Relaxed surfaces of ScWSi (Pnma)

Miller indices refer to the conventional cell with roughly a = 7.0 Å, b = 3.5 Å, c = 8.2 Å. A slab's termination, or an adsorbate's site, needn't be the most stable one. Unless it was free, the lattice is the bulk crystal's, which may come from another functional.

A (101) slab (8 Sc, 8 Si and 8 W atoms), relaxed in r2SCAN+rVV10:
24
Lattice="3.5234 0 0 0 10.7382 0 0 0 24.2764" pbc="T T F"
Si 0.881 8.224 7.46
Sc 2.643 10.274 7.554
Sc 0.881 5.374 7.93
W 2.643 2.88 8.599
Si 0.881 1.075 8.926
W 2.643 7.528 9.128
W 0.881 9.401 9.895
Si 2.643 5.096 10
W 0.881 3.321 10.418
Sc 2.643 0.813 11.037
Sc 0.881 6.538 11.471
Si 2.643 8.668 11.547
Si 0.881 2.07 12.73
Sc 2.643 4.2 12.806
Sc 0.881 9.925 13.239
W 2.643 7.417 13.858
Si 0.881 5.642 14.277
W 2.643 1.337 14.382
W 0.881 3.21 15.148
Si 2.643 9.663 15.35
W 0.881 7.858 15.677
Sc 2.643 5.364 16.346
Sc 0.881 0.464 16.723
Si 2.643 2.514 16.816

A (210) slab (20 Sc, 20 Si and 20 W atoms), relaxed in r2SCAN+rVV10:
60
Lattice="8.1473 0 0 0 9.9292 0 0 0 26.15" pbc="T T F"
Si 2.977 3.077 7.408
Si 1.097 8.041 7.408
Sc 2.674 0.316 7.761
Sc 1.4 5.28 7.761
W 0.516 2.361 8.229
W 3.558 7.326 8.229
W 4.448 4.959 8.276
W 7.773 9.924 8.276
Sc 5.443 2.007 8.5
Sc 6.777 6.971 8.5
Si 6.986 4.257 8.625
Si 5.235 9.221 8.625
Si 1.221 0.627 10.019
Si 2.853 5.592 10.019
Sc 2.735 2.872 10.171
Sc 1.339 7.837 10.171
W 7.683 2.439 10.582
W 0.439 4.946 10.588
W 4.538 7.403 10.582
W 3.635 9.911 10.588
Sc 5.42 4.553 10.991
Sc 6.801 9.518 10.991
Si 5.217 1.82 11.232
Si 7.004 6.785 11.232
Si 1.152 3.148 12.416
Si 2.922 8.113 12.416
Sc 1.345 0.416 12.703
Sc 2.728 5.38 12.703
W 4.538 0.007 13.088
W 3.609 2.494 13.062
W 7.683 4.972 13.088
W 0.465 7.458 13.062
Sc 6.802 2.085 13.447
Sc 5.419 7.049 13.447
Si 5.226 4.317 13.734
Si 6.995 9.282 13.734
Si 2.93 0.681 14.918
Si 1.144 5.645 14.918
Sc 1.347 2.912 15.159
Sc 2.727 7.877 15.159
W 0.465 0.062 15.568
W 4.513 2.519 15.562
W 3.609 5.027 15.568
W 7.708 7.483 15.562
Sc 6.809 4.593 15.979
Sc 5.412 9.558 15.979
Si 6.926 1.874 16.131
Si 5.295 6.838 16.131
Si 2.913 3.209 17.525
Si 1.161 8.173 17.525
Sc 2.704 0.494 17.65
Sc 1.37 5.459 17.65
W 7.632 0.139 17.921
W 0.375 2.506 17.874
W 4.589 5.104 17.921
W 3.699 7.471 17.874
Sc 5.474 2.185 18.389
Sc 6.747 7.15 18.389
Si 7.05 4.389 18.742
Si 5.17 9.353 18.742

A (112) slab (20 Sc, 20 Si and 20 W atoms), relaxed in r2SCAN+rVV10:
60
Lattice="7.8324 0 0 3.1701 10.295 0 0 0 26.2296" pbc="T T F"
Si 4.398 2.048 7.374
Si 10.769 9.89 7.636
W 5.943 3.894 7.687
Sc 1.784 1.366 7.844
Sc 7.815 6.442 8.085
W 5.105 8.626 8.245
Sc 8.032 9.677 8.181
W 2.798 7.448 8.285
Sc 3.07 4.354 8.455
Si 5.098 6.156 8.501
Si 8.245 3.801 8.689
W 6.647 1.743 8.816
Si 2.791 0.025 9.94
W 4.304 2.068 9.961
Si 9.072 7.993 10.127
Sc 3.327 9.758 10.353
Sc 6.174 4.467 10.469
W 9.017 5.508 10.631
W 3.575 6.722 10.593
Sc 6.433 7.72 10.732
Sc 1.436 2.438 10.881
Si 3.491 4.249 11.145
Si 6.605 1.897 11.328
W 8.251 10.172 11.269
Si 4.393 8.396 12.442
W 2.723 0.135 12.465
Si 7.523 6.036 12.606
Sc 9.549 7.878 12.817
Sc 4.554 2.577 13.027
W 7.441 3.578 13.15
W 1.977 4.794 13.08
Sc 4.863 5.794 13.203
Sc 7.7 0.493 13.413
Si 1.894 2.335 13.624
W 6.694 8.236 13.765
Si 8.194 10.27 13.788
Si 2.812 6.475 14.902
W 4.337 8.494 14.961
Si 5.926 4.122 15.085
Sc 7.982 5.933 15.348
Sc 2.984 0.652 15.497
W 5.843 1.649 15.637
W 8.233 2.863 15.598
Sc 3.243 3.904 15.76
Sc 9.26 8.908 15.876
Si 0.346 0.379 16.103
W 5.114 6.304 16.268
Si 6.626 8.346 16.289
W 2.77 6.628 17.413
Si 9.004 4.57 17.54
Si 4.32 2.215 17.728
Sc 6.348 4.017 17.774
W 6.619 0.923 17.945
Sc 4.556 8.989 18.048
W 7.483 10.041 17.985
Sc 1.602 1.929 18.144
Sc 7.633 7.005 18.386
W 3.475 4.477 18.542
Si 9.651 8.776 18.594
Si 5.02 6.324 18.856

A (212) slab (20 Sc, 20 Si and 20 W atoms), relaxed in r2SCAN+rVV10:
60
Lattice="9.9292 0 0 -4.928 9.5406 0 0 0 25.5223" pbc="T T F"
Si -4.148 8.685 7.584
Sc 3.14 9.018 7.603
Sc 2.988 0.545 8.245
Si 5.713 0.656 8.412
W 5.009 6.373 8.41
W 0.047 1.498 8.462
Si 1.881 3.223 8.515
W 7.591 2.262 8.869
Sc 4.603 3.241 8.919
W -2.61 7.15 8.943
Si 6.881 4.717 9.112
Sc -0.345 4.417 9.578
Sc 0.423 7.677 9.561
Si 3.158 7.372 9.715
W 2.538 5.006 10.324
W 7.481 0.239 10.421
Sc -4.527 8.805 10.356
Si -1.81 8.855 10.635
Si -0.636 1.989 10.78
W 5.04 5.79 10.845
W 4.944 1.045 10.862
Sc 2.099 1.999 11.016
Si 4.328 3.472 11.579
Sc 7.027 3.244 11.67
Si 0.697 6.03 11.745
Sc -2.016 6.323 11.718
Sc 2.921 7.552 12.394
W 0.035 8.485 12.492
W -0.006 3.725 12.569
Si 5.668 7.525 12.743
Si 6.762 0.724 12.779
W 2.507 4.524 12.953
W -2.463 9.305 13.03
Sc 9.509 0.697 13.128
Sc 4.516 1.926 13.804
Si 1.803 2.219 13.778
Si -1.828 4.777 13.943
Sc 5.403 5.005 13.853
Sc 0.402 6.25 14.506
W 7.389 2.459 14.677
Si 3.136 6.26 14.742
W -2.443 7.204 14.66
Si -0.617 8.935 14.887
W 4.948 8.01 15.102
W -0.037 3.243 15.198
Sc 2.099 8.985 15.166
Si 9.272 0.877 15.807
Sc 2.845 3.832 15.944
Sc 2.078 0.572 15.961
Si 5.549 3.532 16.41
W 5.111 1.099 16.579
Sc -2.102 5.008 16.604
W 4.839 5.987 16.653
Si 0.62 5.026 17.007
W 7.421 1.876 17.113
W 2.453 6.751 17.06
Si -3.212 7.593 17.11
Sc -0.487 7.704 17.277
Sc 4.362 8.771 17.92
Si 1.72 9.105 17.939

A (211) slab (20 Sc, 20 Si and 20 W atoms), relaxed in r2SCAN+rVV10 with the first 22 atoms held:
60
Lattice="8.8765 0 0 -2.7972 9.5271 0 0 0 26.13" pbc="T T F"
W 3.662 1.073 11.273
W 2.417 8.454 11.557
Sc 3.917 5.888 12.199
Si 0.008 3.282 12.306
Si 4.447 3.2 12.382
W 6.702 4.538 12.473
Sc 0.877 0.694 12.597
Sc 6.601 1.502 12.607
W -2.021 7.184 12.731
Si 0.234 8.523 12.822
Si 4.672 8.44 12.898
Sc 0.764 5.835 13.005
W 2.264 3.268 13.647
W 3.816 1.123 13.931
Sc 2.518 8.083 14.573
Si -1.39 5.478 14.68
Si 3.048 5.395 14.757
W 5.303 6.734 14.848
Sc -0.521 2.89 14.971
Sc 5.202 3.697 14.981
W 5.457 9.38 15.105
Si 1.633 1.191 15.196
Sc 6.907 1.367 7.549
Si -0.053 8.357 7.531
Si 4.506 8.252 7.672
W 0.625 0.158 7.903
Sc 0.959 5.8 7.913
Sc 6.581 6.534 7.889
Si 3.119 4.121 8.044
W 0.867 2.704 8.113
Si 7.618 3.999 8.062
Sc 3.482 1.344 8.315
W 2.258 8.418 8.875
W 3.773 6.305 9.169
Sc 5.328 3.695 9.743
Si 5.839 1.003 9.997
Si 1.438 1.076 10.023
W 8.118 2.31 10.094
Sc -0.533 7.996 10.233
Sc 5.202 8.828 10.286
W -0.621 4.994 10.355
Si 6.042 6.222 10.504
Si 1.625 6.331 10.458
Sc 2.175 3.637 10.628
Si 6.039 1.109 15.203
Sc -0.656 8.02 15.354
W 0.867 5.512 16.067
W 2.41 3.322 16.329
Sc 3.943 0.776 16.94
Si 6.049 7.623 17.149
W 3.952 9.03 17.096
W 6.845 2.03 17.328
Sc 6.959 5.05 17.339
Sc 3.808 5.842 17.303
Si 1.874 7.692 17.384
Si 0.177 3.38 17.608
Sc 0.674 0.748 17.701
Si 4.679 3.273 17.685
W -0.445 7.503 18.03
W 0.964 5.614 18.513

A (311) slab (24 Sc, 24 Si and 24 W atoms), relaxed in r2SCAN+rVV10:
72
Lattice="8.8765 0 0 -4.1958 11.9607 0 0 0 26.0977" pbc="T T F"
Sc -0.443 11.673 7.615
Sc 5.502 7.418 8.005
Si 1.722 10.085 7.984
Si -2.68 10.023 8.088
W 5.1 2.431 8.167
W -0.547 8.736 8.351
Si 5.912 4.834 8.55
Si 1.374 4.859 8.503
W -0.755 6.227 8.619
W 6.465 0.487 8.797
Sc 2.078 7.462 8.813
Sc -0.921 3.168 9.18
Sc 2.287 2.375 9.331
Sc 3.933 9.988 9.75
W 3.672 5.08 9.793
Si -0.019 0.683 9.881
Si 4.353 0.752 9.998
W -2.016 11.407 10.105
W -2.151 8.701 10.379
Si 4.436 7.388 10.479
W 5.232 3.048 10.56
Si 0.041 7.5 10.561
Sc 0.772 10.133 10.628
Sc 6.613 5.801 11.086
Sc 0.893 4.982 11.243
Sc 6.727 0.682 11.736
Si 3.026 3.375 11.755
W 2.277 7.734 11.77
W 0.779 2.027 11.928
Si 7.501 3.311 11.884
W -3.594 11.366 12.235
Si -1.387 10.112 12.337
W 3.807 5.674 12.416
Si 3.048 10.049 12.398
Sc 3.542 0.787 12.54
Sc 5.205 8.414 12.918
Sc -0.525 7.638 13.18
Sc 5.335 3.304 13.558
Si 1.632 6.003 13.7
W 0.874 10.378 13.681
Si 6.068 5.94 13.76
W -0.602 4.686 13.862
Si 1.375 0.78 14.214
W 8.097 2.064 14.17
Si 5.851 0.716 14.343
W 2.403 8.318 14.328
Sc 2.15 3.409 14.362
Sc 3.788 11.069 14.854
Sc -1.933 10.251 15.011
W 3.644 1.043 15.538
Sc 3.908 5.919 15.469
Si 4.639 8.552 15.537
Si 0.245 8.663 15.619
W -2.045 7.351 15.719
W 6.697 4.645 15.993
Si 4.524 3.339 16.099
Si 0.019 3.408 16.216
Sc 0.748 6.064 16.348
W 1.009 10.971 16.305
Sc 6.59 1.716 16.767
Sc 0.921 0.923 16.917
W 2.411 3.604 17.301
Sc 2.602 8.59 17.285
W -3.441 9.824 17.479
Si -1.231 11.218 17.548
Si 3.306 11.193 17.595
W 5.228 7.316 17.746
W 3.776 1.66 17.931
Si -1.516 6.029 18.01
Si 2.959 5.966 18.114
Sc -0.821 8.633 18.093
Sc 5.124 4.378 18.483

A (001) slab (8 Sc, 8 Si and 8 W atoms), relaxed in r2SCAN+rVV10:
24
Lattice="3.5234 0 0 0 6.9951 0 0 0 29.7947" pbc="T T F"
Sc 0.881 3.807 7.509
Si 2.643 1.699 7.69
W 2.643 6.143 8.359
W 0.881 0.886 9.265
Si 0.881 5.298 9.938
Sc 2.643 3.224 10.134
Sc 2.643 6.69 11.504
Si 0.881 1.792 11.718
W 0.881 4.375 12.397
W 2.643 2.603 13.329
Si 2.643 5.177 14.013
Sc 0.881 0.277 14.202
Sc 0.881 3.774 15.592
Si 2.643 1.679 15.782
W 2.643 6.1 16.466
W 0.881 0.877 17.398
Si 0.881 5.29 18.077
Sc 2.643 3.192 18.291
Sc 2.643 6.722 19.66
Si 0.881 1.8 19.857
W 0.881 4.384 20.53
W 2.643 2.645 21.435
Si 2.643 5.197 22.105
Sc 0.881 0.31 22.286

A (111) slab (16 Sc, 16 Si and 16 W atoms), relaxed in r2SCAN+rVV10:
48
Lattice="7.8324 0 0 1.585 8.7338 0 0 0 26.3833" pbc="T T F"
Sc 1.827 7.859 7.551
Si 6.555 1.611 7.759
Si 7.632 6.061 7.768
Sc 4.932 6.042 8.407
W 6.733 8.452 8.387
W 1.926 5.021 8.702
W 7.418 3.799 8.969
Sc 4.563 2.781 9.162
W 2.823 0.252 9.378
Si 1.895 2.7 9.605
Si 2.805 7.075 9.865
Sc 7.712 0.914 10.17
Sc 8.001 6.673 10.435
Si 5.051 0.556 10.693
Si 5.922 4.865 10.662
W 5.11 7.321 11.174
Sc 3.255 4.805 11.345
W 8.238 3.79 11.463
W 5.859 2.669 11.919
Sc 2.962 1.683 12.066
W 2.725 7.888 12.266
Si 0.331 1.6 12.759
Si 1.223 5.918 12.812
Sc 7.705 8.512 13.091
Sc 6.375 5.555 13.292
Si 4.331 3.732 13.624
Si 5.024 8.148 13.571
W 3.522 6.178 14.117
Sc 1.7 3.649 14.318
W 6.636 2.664 14.464
W 4.257 1.543 14.92
Sc 1.407 0.527 15.039
W 8.969 6.746 15.21
Si 6.572 0.467 15.722
Si 7.444 4.776 15.69
Sc 6.079 7.394 15.948
Sc 4.783 4.419 16.213
Si 3.443 6.992 16.518
Si 2.767 2.633 16.778
W 1.839 5.08 17.006
Sc 7.931 2.551 17.221
W 5.077 1.533 17.414
W 2.736 0.312 17.681
W 7.347 5.615 17.996
Sc 9.147 8.025 17.977
Si 5.94 3.721 18.624
Si 6.447 8.005 18.616
Sc 4.42 6.208 18.832

A (103) slab (20 Sc, 20 Si and 20 W atoms), relaxed in r2SCAN+rVV10:
60
Lattice="3.5234 0 0 0 22.5113 0 0 0 28.3995" pbc="T T F"
Si 0.881 18.072 7.66
W 2.643 7.488 8.507
Si 2.643 10.03 8.692
Sc 2.643 0.095 9.048
Sc 2.643 4.05 9.109
W 0.881 20.221 9.104
Sc 0.881 12.09 9.311
Sc 0.881 15.69 9.256
W 2.643 18.236 9.333
Si 0.881 6.041 9.581
Si 0.881 2.057 9.948
W 0.881 8.68 9.923
W 2.643 13.854 10.929
Si 2.643 20.412 10.871
Si 2.643 16.488 11.23
W 0.881 4.259 11.489
Sc 2.643 6.736 11.563
Sc 2.643 10.562 11.566
W 2.643 2.248 11.746
Sc 0.881 22.293 11.721
Sc 0.881 18.532 11.805
Si 0.881 12.537 12.161
Si 0.881 8.634 12.517
W 0.881 15.169 12.454
Si 2.643 4.405 13.31
W 2.643 20.373 13.466
Si 2.643 0.511 13.71
W 0.881 10.781 14.094
Sc 2.643 13.269 14.13
Sc 2.643 17.041 14.111
Sc 0.881 2.522 14.288
Sc 0.881 6.294 14.269
W 2.643 8.781 14.306
Si 0.881 19.052 14.69
W 0.881 21.701 14.933
Si 0.881 15.158 15.09
W 2.643 4.394 15.945
Si 2.643 10.928 15.882
Si 2.643 7.026 16.239
Sc 2.643 1.03 16.594
W 0.881 17.315 16.654
Sc 2.643 19.781 16.679
Sc 0.881 9.001 16.834
Sc 0.881 12.827 16.837
W 2.643 15.304 16.91
Si 0.881 3.074 17.169
W 0.881 5.709 17.47
Si 0.881 21.662 17.528
W 2.643 10.882 18.476
Si 2.643 17.506 18.451
Si 2.643 13.522 18.819
W 0.881 1.326 19.066
Sc 2.643 3.872 19.143
Sc 2.643 7.473 19.088
Sc 0.881 15.513 19.291
W 2.643 21.853 19.295
Sc 0.881 19.468 19.351
Si 0.881 9.532 19.708
W 0.881 12.075 19.893
Si 2.643 1.49 20.74

A (011) slab (16 Sc, 16 Si and 16 W atoms), relaxed in r2SCAN+rVV10:
48
Lattice="6.9951 0 0 0 8.8765 0 0 0 27.2802" pbc="T T F"
Sc 3.791 3.636 7.561
Sc 6.701 8.074 7.561
W 2.697 0.794 8.286
Si 5.158 1.49 8.345
W 0.801 5.232 8.286
Si 5.335 5.928 8.345
Si 1.667 3.016 9.052
Si 1.83 7.454 9.052
W 6.103 3.685 9.441
W 4.39 8.123 9.441
Sc 0.264 0.892 10.126
Sc 3.234 5.331 10.126
Sc 3.751 2.143 10.657
Sc 6.742 6.581 10.657
W 0.884 3.806 11.384
W 2.614 8.245 11.384
Si 5.184 0.024 11.687
Si 5.309 4.462 11.687
Si 1.685 1.618 12.367
Si 1.813 6.056 12.367
W 6.112 2.265 12.654
W 4.381 6.703 12.654
Sc 3.211 3.906 13.357
Sc 0.286 8.344 13.357
Sc 3.784 0.775 13.924
Sc 6.709 5.213 13.924
W 0.883 2.416 14.626
W 2.614 6.854 14.626
Si 5.31 3.063 14.913
Si 5.182 7.501 14.913
Si 1.686 0.218 15.593
Si 1.811 4.657 15.593
W 6.111 0.874 15.896
W 4.381 5.313 15.896
Sc 3.244 2.538 16.623
Sc 0.254 6.976 16.623
Sc 6.732 3.788 17.155
Sc 3.761 8.227 17.155
W 0.892 0.996 17.84
W 2.605 5.434 17.84
Si 5.328 1.665 18.229
Si 5.165 6.103 18.229
Si 1.837 3.191 18.935
Si 1.66 7.629 18.935
W 4.298 3.887 18.994
W 6.194 8.325 18.994
Sc 3.204 1.045 19.719
Sc 0.294 5.483 19.719

A (110) slab (16 Sc, 16 Si and 16 W atoms), relaxed in r2SCAN+rVV10:
48
Lattice="7.8324 0 0 0 8.1473 0 0 0 27.2235" pbc="T T F"
Sc 3.18 1.419 7.588
Si 0.465 1.083 8.012
W 3.503 4.552 7.958
Si 4.476 6.999 8.088
W 1.342 3.593 8.591
Sc 1.834 6.787 8.753
Sc 6.23 2.672 9.003
W 6.638 7.716 9.214
Si 7.516 5.27 9.578
Si 3.577 2.89 9.749
W 4.313 0.461 10.098
Sc 4.84 5.417 10.353
Sc 1.465 1.346 10.602
W 1.997 4.544 10.866
Si 6.63 1.145 11.207
Si 2.793 6.996 11.305
W 7.438 3.632 11.603
Sc 0.115 6.8 11.869
Sc 4.602 2.732 12.213
W 5.104 7.689 12.448
Si 1.907 2.919 12.81
Si 5.921 5.229 12.837
W 2.736 0.469 13.227
Sc 3.263 5.406 13.504
Sc 7.693 1.333 13.719
W 0.387 4.543 13.996
Si 5.035 1.156 14.387
Si 1.217 6.993 14.414
W 5.852 3.616 14.775
Sc 6.354 6.806 15.01
Sc 3.009 2.727 15.354
W 3.518 7.706 15.621
Si 0.331 2.923 15.919
Si 4.326 5.219 16.017
W 1.127 0.47 16.357
Sc 1.659 5.42 16.622
Sc 6.116 1.343 16.87
W 6.643 4.535 17.126
Si 7.379 6.963 17.475
Si 3.44 1.197 17.646
W 4.318 3.643 18.009
Sc 4.726 6.746 18.221
Sc 1.289 2.713 18.471
W 1.782 7.666 18.633
Si 6.48 2.926 19.135
Si 2.659 5.156 19.211
W 7.453 0.479 19.265
Sc 7.776 5.493 19.635

A (010) slab (12 Sc, 12 Si and 12 W atoms), relaxed in r2SCAN+rVV10:
36
Lattice="6.9951 0 0 0 8.1473 0 0 0 23.7086" pbc="T T F"
Si 5.271 5.25 7.383
Si 1.774 6.971 7.383
Sc 0.37 1.409 7.477
Sc 3.868 2.664 7.477
W 0.672 4.655 7.573
W 4.17 7.566 7.573
W 2.597 0.469 9.217
Si 5.227 1.097 9.156
Si 1.73 2.977 9.156
W 6.095 3.604 9.217
Sc 3.222 5.432 9.205
Sc 6.72 6.789 9.205
Sc 0.294 1.344 10.961
Sc 3.791 2.73 10.961
W 0.879 4.546 10.98
Si 5.296 5.231 10.996
Si 1.798 6.99 10.996
W 4.376 7.675 10.98
W 2.619 0.472 12.729
Si 5.197 1.158 12.712
Si 1.699 2.916 12.712
W 6.116 3.601 12.729
Sc 3.204 5.418 12.748
Sc 6.701 6.803 12.748
Sc 0.276 1.358 14.504
Sc 3.773 2.715 14.504
W 0.9 4.543 14.492
W 4.398 7.678 14.492
Si 5.265 5.17 14.552
Si 1.768 7.051 14.552
W 2.825 0.582 16.135
W 6.323 3.492 16.135
Sc 3.128 5.483 16.232
Sc 6.625 6.738 16.232
Si 5.221 1.176 16.326
Si 1.724 2.898 16.326
